Relaxed structures: Pbcn Mo2C(101) on P63/mmc SrIn2P2(0001)

2 cells of Mo2C(101) on 6 of SrIn2P2(0001), with [10-1] along [1-100]; the film is strained by +1.9% and +1.2% in the plane and −1.2% along its normal. The learned potential PET-MAD placed the film on the substrate, for up to three pairs of terminations. DFT then relaxed up to 6 Å on each side of the interface, with the rest of the substrate held and the rest of the film rigid, and the same atoms of each slab alone.

The interface (28 C, 36 In, 56 Mo, 36 P and 18 Sr atoms), relaxed in r2SCAN+rVV10:
174
Lattice="0 7.1145 0 -12.3227 0 0 0 0 50.4" pbc="T T F"
In -10.269 1.188 6.848
In -6.162 1.188 6.848
In -2.054 1.188 6.848
In -8.216 4.745 6.848
In -4.108 4.745 6.848
In 0 4.745 6.848
P -8.215 2.374 8.06
P -4.108 2.374 8.06
P 0 2.374 8.06
P -10.269 5.932 8.06
P -6.161 5.932 8.06
P -2.054 5.932 8.06
Sr -8.215 0.002 9.988
Sr -4.107 0.002 9.988
Sr 0 0.002 9.988
Sr -10.269 3.559 9.988
Sr -6.161 3.559 9.988
Sr -2.054 3.559 9.988
P -10.269 1.186 11.97
P -6.161 1.186 11.97
P -2.054 1.186 11.97
P -8.215 4.743 11.97
P -4.108 4.743 11.97
P 0 4.743 11.97
In -8.215 2.372 13.105
In -4.108 2.372 13.105
In 0 2.372 13.105
In -10.269 5.929 13.105
In -6.161 5.929 13.105
In -2.054 5.929 13.105
In -8.215 2.372 15.884
In -4.108 2.372 15.884
In 0 2.372 15.884
In -10.269 5.929 15.884
In -6.161 5.929 15.884
In -2.054 5.929 15.884
P -10.269 1.186 17.018
P -6.161 1.186 17.018
P -2.054 1.186 17.018
P -8.215 4.743 17.018
P -4.108 4.743 17.018
P 0 4.743 17.018
Sr -8.215 0 18.965
Sr -4.108 0 18.965
Sr 0 0 18.965
Sr -10.269 3.557 18.965
Sr -6.161 3.557 18.965
Sr -2.054 3.557 18.965
P -8.215 2.372 20.911
P -4.108 2.372 20.911
P 0 2.372 20.911
P -10.269 5.929 20.911
P -6.161 5.929 20.911
P -2.054 5.929 20.911
In -10.269 1.186 22.045
In -6.161 1.186 22.045
In -2.054 1.186 22.045
In -8.215 4.743 22.045
In -4.108 4.743 22.045
In 0 4.743 22.045
In -10.269 1.186 24.824
In -6.161 1.186 24.824
In -2.054 1.186 24.824
In -8.215 4.743 24.824
In -4.108 4.743 24.824
In 0 4.743 24.824
P -8.215 2.372 25.958
P -4.108 2.372 25.958
P 0 2.372 25.958
P -10.269 5.929 25.958
P -6.161 5.929 25.958
P -2.054 5.929 25.958
Sr -8.191 0.039 27.847
Sr -10.279 3.514 27.773
Sr -6.129 3.496 27.835
Sr -2.075 3.565 27.886
Sr -0.007 0.028 27.953
Sr -4.11 0.079 28.085
P -8.213 4.668 29.486
P -12.319 4.747 29.667
P -4.133 4.764 29.74
P -10.122 1.216 29.86
P -6.32 1.3 29.979
P -2.087 1.178 30.59
In -10.181 5.857 30.682
In -6.331 5.957 30.709
In -12.06 2.533 30.866
In -2.039 5.722 31.114
In -4.538 2.856 31.338
In -8.567 3.119 31.501
Mo -9.926 0.878 32.69
Mo -3.481 0.786 32.785
Mo -6.59 1.11 32.764
C -11.451 6.596 32.845
C -6.597 3.147 32.9
C -5.139 6.647 32.852
Mo -0.578 1.017 32.969
C -0.582 3.083 33.015
Mo -6.563 5.133 33.367
Mo -0.45 5.071 33.406
Mo -9.867 5.24 33.405
Mo -3.694 5.217 33.454
Mo -5.014 2.958 34.35
Mo -8.172 2.939 34.38
Mo -11.225 2.974 34.371
Mo -2.007 2.915 34.525
C -9.712 1.473 34.633
C -3.569 1.447 34.692
C -8.16 5.035 34.687
C -2.022 5.006 34.734
Mo -8.16 0.036 34.882
Mo -11.262 0.018 34.988
Mo -5.136 0.01 34.995
Mo -2.033 0.004 35.007
Mo -9.727 4.886 36.133
Mo -3.615 4.879 36.119
Mo -6.687 4.887 36.196
Mo -0.505 4.894 36.198
C -11.259 3.422 36.391
C -5.131 3.413 36.39
C -6.705 6.985 36.428
C -0.506 6.984 36.448
Mo -3.634 1.937 36.746
Mo -9.754 1.964 36.701
Mo -6.693 1.969 36.696
Mo -0.511 1.971 36.717
Mo -11.271 6.845 37.86
Mo -8.198 6.848 37.894
Mo -5.11 6.845 37.86
Mo -2.037 6.848 37.894
C -8.189 1.833 38.16
C -2.028 1.833 38.16
C -9.752 5.387 38.16
C -3.591 5.387 38.16
Mo -8.196 3.934 38.418
Mo -2.034 3.934 38.418
Mo -11.275 3.93 38.454
Mo -5.113 3.93 38.454
Mo -9.756 1.683 39.585
Mo -6.685 1.67 39.614
Mo -3.595 1.683 39.585
Mo -0.523 1.67 39.614
C -6.68 3.781 39.849
C -0.518 3.781 39.849
C -11.282 0.245 39.9
C -5.12 0.245 39.9
Mo -6.652 5.868 40.144
Mo -0.491 5.868 40.144
Mo -9.76 5.908 40.177
Mo -3.599 5.908 40.177
Mo -11.315 3.643 41.328
Mo -5.154 3.643 41.328
Mo -8.135 3.62 41.381
Mo -1.974 3.62 41.381
C -9.736 2.175 41.611
C -3.574 2.175 41.611
C -8.177 5.729 41.621
C -2.015 5.729 41.621
Mo -8.188 0.701 41.825
Mo -2.026 0.701 41.825
Mo -11.226 0.67 41.942
Mo -5.065 0.67 41.942
Mo -9.897 5.461 42.812
Mo -3.735 5.461 42.812
Mo -6.55 5.685 42.941
Mo -0.389 5.685 42.941
C -6.703 0.615 43.293
C -0.542 0.615 43.293
Mo -6.709 2.65 43.345
Mo -0.548 2.65 43.345
Mo -9.789 2.875 43.461
Mo -3.628 2.875 43.461
C -11.403 4.162 43.582
C -5.242 4.162 43.582

The strained slab of Pbcn Mo2C(101) alone (28 C and 56 Mo atoms), relaxed in r2SCAN+rVV10:
84
Lattice="0 7.1145 0 -12.3227 0 0 0 0 24" pbc="T T F"
C -11.428 6.582 6.526
C -5.267 6.582 6.526
Mo -9.775 0.712 6.694
Mo -3.613 0.711 6.694
C -6.702 3.04 6.815
C -0.54 3.04 6.815
Mo -6.674 1.005 6.853
Mo -0.512 1.005 6.853
Mo -6.56 5.041 7.182
Mo -0.398 5.041 7.182
Mo -9.932 5.263 7.344
Mo -3.771 5.264 7.344
Mo -11.203 2.943 8.216
Mo -5.042 2.943 8.217
Mo -8.192 2.934 8.27
Mo -2.031 2.934 8.27
C -9.733 1.433 8.535
C -3.572 1.433 8.535
C -8.172 5.017 8.505
C -2.011 5.017 8.505
Mo -8.136 0.004 8.786
Mo -1.975 0.004 8.786
Mo -11.315 7.088 8.797
Mo -5.154 7.088 8.796
Mo -9.74 4.84 9.965
Mo -3.579 4.84 9.965
Mo -6.671 4.858 9.99
Mo -0.509 4.858 9.99
C -11.267 3.389 10.235
C -5.105 3.389 10.235
C -6.672 6.949 10.302
C -0.51 6.949 10.302
Mo -9.77 1.905 10.565
Mo -6.67 1.942 10.565
Mo -3.608 1.905 10.565
Mo -0.508 1.942 10.565
Mo -11.262 6.805 11.704
Mo -8.19 6.807 11.738
Mo -5.101 6.805 11.704
Mo -2.028 6.807 11.738
C -8.18 1.793 12.004
C -2.019 1.793 12.004
C -9.743 5.347 12.005
C -3.582 5.347 12.005
Mo -11.266 3.89 12.298
Mo -8.187 3.894 12.262
Mo -5.105 3.89 12.298
Mo -2.026 3.894 12.262
Mo -9.748 1.643 13.429
Mo -3.586 1.643 13.429
Mo -6.676 1.629 13.458
Mo -0.515 1.629 13.458
C -11.273 0.205 13.744
C -5.112 0.205 13.744
C -6.671 3.741 13.693
C -0.51 3.741 13.693
Mo -6.643 5.828 13.988
Mo -0.482 5.828 13.988
Mo -9.752 5.868 14.021
Mo -3.59 5.868 14.021
Mo -11.307 3.603 15.172
Mo -8.127 3.579 15.225
Mo -5.145 3.603 15.172
Mo -1.965 3.579 15.225
C -9.727 2.135 15.456
C -3.566 2.135 15.456
C -8.168 5.688 15.465
C -2.007 5.688 15.465
Mo -8.179 0.661 15.67
Mo -2.018 0.661 15.67
Mo -11.218 0.63 15.787
Mo -5.056 0.63 15.787
Mo -9.888 5.421 16.657
Mo -3.727 5.421 16.657
Mo -6.542 5.645 16.785
Mo -0.38 5.645 16.785
C -6.694 0.575 17.137
C -0.533 0.575 17.137
Mo -6.701 2.61 17.189
Mo -0.539 2.61 17.189
Mo -9.781 2.835 17.306
Mo -3.619 2.835 17.306
C -11.395 4.122 17.426
C -5.233 4.122 17.426

The interface (28 C, 36 In, 56 Mo, 36 P and 18 Sr atoms), relaxed in r2SCAN+rVV10:
174
Lattice="0 7.1145 0 -12.3227 0 0 0 0 50.4" pbc="T T F"
In -10.269 1.188 6.596
In -6.162 1.188 6.596
In -2.054 1.188 6.596
In -8.216 4.745 6.596
In -4.108 4.745 6.596
In 0 4.745 6.596
P -8.215 2.374 7.808
P -4.108 2.374 7.808
P 0 2.374 7.808
P -10.269 5.932 7.808
P -6.161 5.932 7.808
P -2.054 5.932 7.808
Sr -8.215 0.002 9.735
Sr -4.107 0.002 9.735
Sr 0 0.002 9.735
Sr -10.269 3.559 9.735
Sr -6.161 3.559 9.735
Sr -2.054 3.559 9.735
P -10.269 1.186 11.718
P -6.161 1.186 11.718
P -2.054 1.186 11.718
P -8.215 4.743 11.718
P -4.108 4.743 11.718
P 0 4.743 11.718
In -8.215 2.372 12.853
In -4.108 2.372 12.853
In 0 2.372 12.853
In -10.269 5.929 12.853
In -6.161 5.929 12.853
In -2.054 5.929 12.853
In -8.215 2.372 15.632
In -4.108 2.372 15.632
In 0 2.372 15.632
In -10.269 5.929 15.632
In -6.161 5.929 15.632
In -2.054 5.929 15.632
P -10.269 1.186 16.766
P -6.161 1.186 16.766
P -2.054 1.186 16.766
P -8.215 4.743 16.766
P -4.108 4.743 16.766
P 0 4.743 16.766
Sr -8.215 0 18.712
Sr -4.108 0 18.712
Sr 0 0 18.712
Sr -10.269 3.557 18.712
Sr -6.161 3.557 18.712
Sr -2.054 3.557 18.712
P -8.215 2.372 20.659
P -4.108 2.372 20.659
P 0 2.372 20.659
P -10.269 5.929 20.659
P -6.161 5.929 20.659
P -2.054 5.929 20.659
In -10.269 1.186 21.793
In -6.161 1.186 21.793
In -2.054 1.186 21.793
In -8.215 4.743 21.793
In -4.108 4.743 21.793
In 0 4.743 21.793
In -10.269 1.186 24.572
In -6.161 1.186 24.572
In -2.054 1.186 24.572
In -8.215 4.743 24.572
In -4.108 4.743 24.572
In 0 4.743 24.572
P -8.215 2.372 25.706
P -4.108 2.372 25.706
P 0 2.372 25.706
P -10.269 5.929 25.706
P -6.161 5.929 25.706
P -2.054 5.929 25.706
Sr -0.003 0.014 27.586
Sr -10.252 3.563 27.636
Sr -8.258 7.07 27.603
Sr -4.06 7.057 27.633
Sr -6.124 3.558 27.723
Sr -2.053 3.584 27.69
P -6.176 0.952 29.415
P -10.339 1.201 29.511
P -2.008 1.226 29.484
P -12.264 4.805 29.466
P -8.224 4.736 29.775
P -4.006 4.715 29.889
In -8.177 2.128 30.488
In -4.252 2.037 30.633
In -12.257 2.588 30.797
In -10.526 6.122 30.888
In -1.623 6.282 30.911
In -6.004 6 31.227
Mo -2.859 4.007 32.068
Mo -8.527 4.34 32.194
Mo -1.432 2.063 33.107
C -8.891 0.595 33.224
Mo -10.421 2.028 33.222
Mo -7.441 2.03 33.183
C -10.355 4.097 33.209
C -2.818 0.535 33.251
Mo -4.299 1.997 33.422
C -4.365 4.098 33.351
Mo -10.284 6.162 33.689
Mo -7.514 6.158 33.695
Mo -1.399 6.197 33.749
Mo -4.227 6.147 33.76
Mo -11.858 3.893 34.764
Mo -5.821 3.906 34.821
Mo -2.669 3.997 34.797
Mo -8.912 3.887 34.869
C -11.995 6.02 34.966
C -1.158 2.478 35.061
C -5.864 6.021 35.054
C -7.372 2.421 35.165
Mo -11.916 1.012 35.259
Mo -8.921 1.004 35.384
Mo -5.801 0.988 35.375
Mo -2.683 0.956 35.425
Mo -10.513 5.87 36.54
Mo -7.384 5.867 36.521
Mo -4.303 5.867 36.534
Mo -1.184 5.87 36.5
C -10.503 0.85 36.816
C -4.299 0.859 36.834
C -2.732 4.431 36.833
C -8.926 4.439 36.858
Mo -10.468 2.958 37.095
Mo -4.297 2.969 37.105
Mo -1.21 2.972 37.098
Mo -7.391 2.97 37.156
Mo -11.986 0.717 38.294
Mo -8.898 0.715 38.26
Mo -5.825 0.717 38.294
Mo -2.736 0.715 38.26
C -11.977 2.817 38.56
C -5.816 2.817 38.56
C -7.379 6.371 38.561
C -1.217 6.371 38.561
Mo -11.983 4.918 38.818
Mo -5.822 4.918 38.818
Mo -8.901 4.914 38.855
Mo -2.74 4.914 38.855
Mo -10.498 2.665 40.032
Mo -7.397 2.676 39.951
Mo -4.337 2.665 40.032
Mo -1.235 2.676 39.951
C -8.922 1.233 40.278
C -2.761 1.233 40.278
C -10.454 4.767 40.293
C -4.293 4.767 40.293
Mo -10.44 6.852 40.551
Mo -7.384 6.897 40.571
Mo -4.279 6.852 40.551
Mo -1.222 6.897 40.571
Mo -11.983 4.58 41.773
Mo -8.854 4.555 41.768
Mo -5.821 4.58 41.773
Mo -2.692 4.555 41.768
C -12.009 6.711 42.01
C -5.847 6.711 42.01
C -7.345 3.134 42.082
C -1.183 3.134 42.082
Mo -12.013 1.717 42.167
Mo -5.851 1.717 42.167
Mo -8.834 1.659 42.288
Mo -2.672 1.659 42.288
Mo -7.601 6.47 43.193
Mo -1.439 6.47 43.193
Mo -10.435 6.755 43.314
Mo -4.273 6.755 43.314
C -10.517 1.683 43.63
C -4.356 1.683 43.63
Mo -10.432 3.733 43.646
Mo -4.27 3.733 43.646
C -9.058 5.218 43.854
C -2.897 5.218 43.854

The strained slab of Pbcn Mo2C(101) alone (28 C and 56 Mo atoms), relaxed in r2SCAN+rVV10:
84
Lattice="0 7.1145 0 -12.3227 0 0 0 0 25.6" pbc="T T F"
Mo -8.48 4.125 7.036
Mo -2.319 4.125 7.036
C -8.944 0.481 7.756
C -2.783 0.48 7.756
C -10.366 4.054 7.844
C -4.205 4.054 7.844
Mo -7.482 1.933 7.854
Mo -1.321 1.933 7.853
Mo -10.412 1.929 8.034
Mo -4.251 1.929 8.034
Mo -10.276 6.097 8.435
Mo -4.115 6.097 8.435
Mo -7.563 6.145 8.481
Mo -1.402 6.145 8.481
Mo -11.91 3.864 9.341
Mo -5.749 3.864 9.341
Mo -8.846 3.861 9.503
Mo -2.685 3.861 9.503
C -11.973 5.953 9.702
C -5.811 5.953 9.702
C -7.307 2.381 9.796
C -1.145 2.381 9.795
Mo -11.885 0.954 9.955
Mo -5.724 0.954 9.955
Mo -8.88 0.939 10.065
Mo -2.719 0.939 10.065
Mo -10.449 5.821 11.201
Mo -7.331 5.806 11.179
Mo -4.287 5.821 11.201
Mo -1.169 5.806 11.179
C -10.453 0.804 11.499
C -4.291 0.804 11.499
C -8.877 4.385 11.533
C -2.716 4.385 11.533
Mo -10.44 2.91 11.78
Mo -7.353 2.915 11.797
Mo -4.279 2.91 11.78
Mo -1.192 2.915 11.797
Mo -8.87 0.654 12.933
Mo -2.708 0.654 12.933
Mo -11.958 0.656 12.967
Mo -5.797 0.656 12.967
C -11.949 2.756 13.233
C -5.788 2.756 13.233
C -7.351 6.31 13.234
C -1.19 6.31 13.234
Mo -11.956 4.857 13.491
Mo -8.874 4.854 13.527
Mo -5.794 4.857 13.491
Mo -2.712 4.854 13.527
Mo -7.369 2.615 14.624
Mo -1.208 2.615 14.624
Mo -10.471 2.605 14.705
Mo -4.309 2.605 14.705
C -8.895 1.173 14.95
C -2.733 1.173 14.95
C -10.426 4.707 14.965
C -4.265 4.707 14.965
Mo -10.413 6.792 15.224
Mo -7.356 6.837 15.244
Mo -4.251 6.792 15.224
Mo -1.195 6.837 15.244
Mo -11.955 4.519 16.446
Mo -8.826 4.495 16.441
Mo -5.793 4.519 16.446
Mo -2.664 4.495 16.441
C -11.981 6.65 16.683
C -5.82 6.65 16.683
Mo -11.985 1.656 16.84
Mo -5.823 1.656 16.84
C -7.317 3.074 16.754
C -1.155 3.074 16.754
Mo -8.806 1.598 16.96
Mo -2.645 1.598 16.96
Mo -7.573 6.409 17.866
Mo -1.411 6.409 17.866
Mo -10.407 6.695 17.986
Mo -4.246 6.695 17.986
C -10.489 1.623 18.303
C -4.328 1.623 18.303
Mo -10.404 3.673 18.319
Mo -4.243 3.673 18.319
C -9.03 5.157 18.527
C -2.869 5.157 18.527

The interface (28 C, 36 In, 56 Mo, 36 P and 18 Sr atoms), relaxed in r2SCAN+rVV10:
174
Lattice="0 7.1145 0 -12.3227 0 0 0 0 50.4" pbc="T T F"
In -10.269 1.188 6.65
In -6.162 1.188 6.65
In -2.054 1.188 6.65
In -8.216 4.745 6.65
In -4.108 4.745 6.65
In 0 4.745 6.65
P -8.215 2.374 7.862
P -4.108 2.374 7.862
P 0 2.374 7.862
P -10.269 5.932 7.862
P -6.161 5.932 7.862
P -2.054 5.932 7.862
Sr -8.215 0.002 9.79
Sr -4.107 0.002 9.79
Sr 0 0.002 9.79
Sr -10.269 3.559 9.79
Sr -6.161 3.559 9.79
Sr -2.054 3.559 9.79
P -10.269 1.186 11.773
P -6.161 1.186 11.773
P -2.054 1.186 11.773
P -8.215 4.743 11.773
P -4.108 4.743 11.773
P 0 4.743 11.773
In -8.215 2.372 12.907
In -4.108 2.372 12.907
In 0 2.372 12.907
In -10.269 5.929 12.907
In -6.161 5.929 12.907
In -2.054 5.929 12.907
In -8.215 2.372 15.686
In -4.108 2.372 15.686
In 0 2.372 15.686
In -10.269 5.929 15.686
In -6.161 5.929 15.686
In -2.054 5.929 15.686
P -10.269 1.186 16.82
P -6.161 1.186 16.82
P -2.054 1.186 16.82
P -8.215 4.743 16.82
P -4.108 4.743 16.82
P 0 4.743 16.82
Sr -8.215 0 18.767
Sr -4.108 0 18.767
Sr 0 0 18.767
Sr -10.269 3.557 18.767
Sr -6.161 3.557 18.767
Sr -2.054 3.557 18.767
P -8.215 2.372 20.713
P -4.108 2.372 20.713
P 0 2.372 20.713
P -10.269 5.929 20.713
P -6.161 5.929 20.713
P -2.054 5.929 20.713
In -10.269 1.186 21.847
In -6.161 1.186 21.847
In -2.054 1.186 21.847
In -8.215 4.743 21.847
In -4.108 4.743 21.847
In 0 4.743 21.847
In -10.269 1.186 24.626
In -6.161 1.186 24.626
In -2.054 1.186 24.626
In -8.215 4.743 24.626
In -4.108 4.743 24.626
In 0 4.743 24.626
P -8.215 2.372 25.761
P -4.108 2.372 25.761
P 0 2.372 25.761
P -10.269 5.929 25.761
P -6.161 5.929 25.761
P -2.054 5.929 25.761
Sr -8.173 0.011 27.602
Sr -10.275 3.576 27.586
Sr -0.05 7.094 27.647
Sr -6.133 3.558 27.72
Sr -2.131 3.537 27.833
Sr -4.145 7.062 27.807
P -10.237 1.255 29.328
P -8.218 4.709 29.519
P -6.247 1.244 29.569
P -0.021 4.718 29.691
P -2.089 1.01 29.856
P -4.215 4.739 29.971
In -10.201 6.032 30.328
In -12.279 2.23 30.513
In -4.157 2.323 30.793
In -8.297 2.509 30.933
In -2.044 5.632 31.146
In -7.14 6.424 31.118
Mo -11.796 4.908 32.533
Mo -5.294 4.894 32.517
C -10.342 6.431 32.471
C -3.987 6.477 32.48
C -11.789 2.868 32.614
C -5.607 2.863 32.616
Mo -2.569 0.746 32.814
Mo -5.517 0.789 32.927
Mo -8.861 0.687 33.035
Mo -11.727 0.825 33.009
Mo -10.075 2.937 33.933
Mo -3.887 2.89 33.97
Mo -7.114 2.961 33.979
Mo -0.963 2.999 34.095
C -7.133 0.835 34.238
C -1.017 0.851 34.239
C -8.627 4.418 34.182
C -2.494 4.421 34.231
Mo -7.09 5.829 34.431
Mo -10.152 5.806 34.508
Mo -0.982 5.845 34.49
Mo -3.95 5.886 34.53
Mo -11.76 1.034 35.719
Mo -8.648 1.03 35.688
Mo -5.603 1.011 35.697
Mo -2.494 1.009 35.684
C -11.757 6.029 35.935
C -5.602 6.013 35.936
C -10.201 2.48 35.95
C -4.044 2.465 35.968
Mo -11.777 3.931 36.226
Mo -5.626 3.923 36.233
Mo -8.694 3.949 36.276
Mo -2.562 3.941 36.313
Mo -10.193 6.19 37.387
Mo -7.107 6.169 37.415
Mo -4.038 6.176 37.402
Mo -0.951 6.173 37.416
C -8.663 0.52 37.71
C -2.502 0.52 37.71
C -7.1 4.074 37.71
C -0.938 4.074 37.71
Mo -10.186 1.977 38.004
Mo -7.106 1.973 37.968
Mo -4.024 1.977 38.004
Mo -0.945 1.973 37.968
Mo -8.665 4.235 39.127
Mo -2.504 4.235 39.127
Mo -11.743 4.226 39.155
Mo -5.581 4.226 39.155
C -11.752 2.115 39.419
C -5.591 2.115 39.419
C -10.193 5.695 39.394
C -4.032 5.695 39.394
Mo -11.763 0.018 39.722
Mo -8.659 0.002 39.746
Mo -5.601 0.018 39.722
Mo -2.497 0.002 39.746
Mo -10.184 2.248 40.851
Mo -4.022 2.248 40.851
Mo -7.011 2.263 40.964
Mo -0.85 2.263 40.964
C -8.604 3.707 41.122
C -2.443 3.707 41.122
C -7.123 0.148 41.238
C -0.962 0.148 41.238
Mo -10.194 5.159 41.398
Mo -4.032 5.159 41.398
Mo -7.023 5.163 41.498
Mo -0.862 5.163 41.498
Mo -11.612 0.283 42.496
Mo -8.825 0.331 42.495
Mo -5.451 0.283 42.496
Mo -2.664 0.331 42.495
Mo -11.729 3.238 42.922
Mo -5.568 3.238 42.922
C -11.761 5.362 43.047
C -5.599 5.362 43.047
C -10.222 1.792 43.071
C -4.061 1.792 43.071
Mo -8.795 3.264 43.06
Mo -2.634 3.264 43.06
Mo -9.917 5.451 43.866
Mo -3.755 5.451 43.866

The strained slab of Pbcn Mo2C(101) alone (28 C and 56 Mo atoms), relaxed in r2SCAN+rVV10:
84
Lattice="0 7.1145 0 -12.3227 0 0 0 0 25.6" pbc="T T F"
C -10.584 6.5 7.052
C -4.423 6.5 7.052
C -12.004 2.863 7.281
C -5.842 2.863 7.281
Mo -11.886 4.92 7.34
Mo -5.724 4.92 7.341
Mo -11.964 0.844 7.6
Mo -5.803 0.844 7.6
Mo -9.075 0.591 7.704
Mo -2.914 0.591 7.704
Mo -10.312 2.858 8.631
Mo -4.15 2.858 8.631
Mo -7.344 2.916 8.715
Mo -1.183 2.916 8.715
C -7.341 0.787 8.898
C -1.18 0.787 8.898
C -8.857 4.348 8.863
C -2.695 4.348 8.863
Mo -10.363 5.774 9.096
Mo -7.35 5.786 9.144
Mo -4.201 5.774 9.096
Mo -1.189 5.786 9.144
Mo -8.849 1 10.347
Mo -2.688 1 10.347
Mo -11.974 0.96 10.371
Mo -5.813 0.96 10.371
C -10.419 2.427 10.628
C -4.258 2.427 10.628
C -11.955 5.971 10.614
C -5.793 5.971 10.614
Mo -11.97 3.895 10.917
Mo -5.809 3.895 10.917
Mo -8.92 3.9 10.968
Mo -2.759 3.9 10.968
Mo -10.382 6.127 12.055
Mo -7.308 6.126 12.106
Mo -4.221 6.127 12.055
Mo -1.146 6.126 12.106
C -8.863 0.478 12.377
C -2.702 0.478 12.377
C -7.3 4.033 12.377
C -1.139 4.033 12.377
Mo -7.307 1.931 12.635
Mo -1.145 1.931 12.635
Mo -10.386 1.935 12.671
Mo -4.225 1.935 12.671
Mo -11.943 4.185 13.822
Mo -8.866 4.194 13.794
Mo -5.782 4.185 13.822
Mo -2.704 4.194 13.794
C -11.952 2.073 14.085
C -5.791 2.073 14.085
C -10.393 5.654 14.061
C -4.232 5.654 14.061
Mo -11.963 7.091 14.389
Mo -8.859 7.076 14.413
Mo -5.802 7.091 14.389
Mo -2.697 7.076 14.413
Mo -10.384 2.207 15.518
Mo -4.223 2.207 15.518
Mo -7.212 2.222 15.631
Mo -1.05 2.222 15.631
C -8.805 3.666 15.789
C -2.643 3.666 15.789
C -7.323 0.106 15.905
C -1.162 0.106 15.905
Mo -10.394 5.117 16.065
Mo -4.233 5.117 16.065
Mo -7.223 5.122 16.165
Mo -1.062 5.122 16.165
Mo -11.813 0.241 17.163
Mo -5.651 0.241 17.163
Mo -9.025 0.289 17.162
Mo -2.864 0.289 17.162
Mo -11.929 3.196 17.589
Mo -5.768 3.196 17.589
C -10.423 1.751 17.738
C -4.261 1.751 17.738
Mo -8.996 3.223 17.727
Mo -2.834 3.223 17.727
C -11.961 5.321 17.714
C -5.8 5.321 17.714
Mo -10.117 5.409 18.533
Mo -3.956 5.409 18.533
